Relaxed structures from a DFT study of B on Si's site next to Hf on Si's site in SiO2 (P3221)

They can include metastable forms, forms that only their symmetry keeps from distorting, and reference structures, such as a clean host or a free molecule. Many lattices were held, and may come from another functional. Learned potentials proposed many of the starting structures, and made any amorphous part.

A supercell with the defect (1 B, 1 Hf, 96 O and 46 Si atoms, charge -1), relaxed in r2SCAN:
144
Lattice="-12.2981 4.2602 0 -2.4596 -12.7805 0 7.3788 4.2602 10.8321" pbc="T T T"
Si -8.611 -6.255 0.006
Si -6.068 -2.004 0.003
B -13.583 -6.078 0.083
Si -8.48 2.209 0.093
O -12.139 -6.054 0.451
O -4.554 -10.216 0.599
O -9.544 -1.767 0.613
O -4.597 -1.789 0.63
O -11.923 2.419 0.593
O -7.164 -6.02 0.685
O -2.201 -5.99 0.691
O -6.977 2.363 0.652
O -4.675 -6.774 1.108
O -9.675 -6.712 1.119
O -2.115 -2.535 1.14
O -12.018 -2.457 1.174
O -7.078 -2.505 1.163
O -9.464 1.633 1.25
O -4.507 1.683 1.169
O -2.029 -10.754 1.279
Si -11.192 -6.461 1.666
Si -3.529 -10.671 1.778
Si -6.108 -6.519 1.799
Si -1.182 -6.515 1.829
Si -8.552 -2.276 1.783
Si -3.567 -2.254 1.791
Si -10.948 1.943 1.808
Si -5.972 1.878 1.81
O -11.596 -7.832 2.44
O -9.087 -3.657 2.411
O -11.507 0.573 2.444
O -1.613 0.696 2.379
O -6.615 -7.898 2.467
O -1.709 -7.871 2.505
O -4.106 -3.605 2.489
O -6.519 0.503 2.455
O -11.092 -5.308 2.829
O -5.989 -5.38 2.941
O -8.496 -1.156 2.949
O -3.464 -1.092 2.906
O -3.654 -9.597 3.001
O -1.095 -5.403 3.008
O 1.383 -1.174 2.952
O -5.934 2.995 2.971
Si -10.075 -4.282 3.533
Si -2.532 0.066 3.541
Si -7.545 -8.575 3.601
Si -2.662 -8.505 3.641
Si -0.136 -4.271 3.629
Si -5.073 -4.24 3.618
Si -7.55 -0.02 3.59
Si -10.008 4.263 3.598
O -8.596 -7.503 4.188
O -1.046 -3.091 4.245
O -8.468 1.167 4.178
O -3.493 1.167 4.232
O -3.582 -7.362 4.315
O -10.91 -3.105 4.26
O -6.031 -3.104 4.256
O 1.329 1.086 4.311
O -9.15 -4.987 4.658
O -1.573 -0.555 4.689
O -9.035 3.639 4.745
O -1.718 -9.16 4.783
O -4.161 -4.86 4.797
O 0.811 -4.871 4.798
O -6.689 -0.619 4.813
O -4.152 3.646 4.795
Si -8.604 -6.349 5.316
Si 1.337 -6.26 5.437
Si -6.073 -1.975 5.418
Si -1.094 -1.932 5.37
Si -8.527 2.246 5.386
Si 1.283 2.248 5.427
Si -3.609 2.26 5.42
Si -3.653 -6.236 5.467
O -7.1 -6.165 5.867
O -4.582 -1.652 5.938
O 0.357 -1.728 6.039
O -2.184 -6.008 6.096
O -9.504 -1.774 6.097
O -7.072 2.413 6.062
O -2.159 2.531 6.075
O 2.752 2.507 6.05
O 2.767 -2.531 6.545
O -2.114 -2.38 6.529
O 0.302 -6.755 6.58
O -4.665 -6.72 6.634
O -7.012 -2.488 6.637
O -4.612 1.716 6.569
O 0.304 1.777 6.625
O -7.088 5.992 6.552
Si -6.202 -6.624 7.14
Si -3.601 -2.183 7.117
Si -1.156 -6.52 7.232
Si 1.325 -2.27 7.215
Si -6.075 1.901 7.237
Si -1.164 2.022 7.242
Si 3.762 2.002 7.208
Si -8.485 -2.241 7.276
O -4.149 -3.57 7.684
O -4.213 4.718 7.72
O -1.672 -7.908 7.874
O -8.994 -3.66 7.857
O 0.767 -3.637 7.868
O -6.545 0.519 7.91
O -1.695 0.64 7.865
O 3.235 0.626 7.861
O -6.38 -5.561 8.325
O -3.575 -1.101 8.317
O -1.085 -5.408 8.399
O 3.848 -5.396 8.444
O 1.397 -1.158 8.386
O -6.046 3.021 8.41
O -1.1 3.135 8.412
O 3.866 3.123 8.367
Si 2.367 -8.533 9.019
Si -0.158 -4.259 9.044
Si -2.65 0.011 9.009
Si 2.306 0.006 9.029
Si -5.097 4.194 8.974
Si -0.151 4.272 9.046
Hf -5.322 -4.139 9.132
Si -7.476 -0.031 9.144
O 3.857 -3.058 9.615
O -6.006 5.362 9.619
O 1.441 -7.375 9.653
O -1.103 -3.126 9.686
O -3.586 1.147 9.664
O 1.355 1.149 9.657
O -1.083 5.419 9.687
O -6.422 -2.783 9.848
O 0.768 -4.895 10.207
O -1.697 -0.611 10.153
O 3.233 -0.584 10.212
O -4.131 3.647 10.152
O 0.792 3.648 10.206
O 5.742 3.601 10.182
O -4.11 -4.895 10.448
O -6.639 -0.504 10.417
Si 1.373 -6.261 10.824
Si 3.751 -1.993 10.818
Si 6.272 2.209 10.799
Si -3.639 2.266 10.825
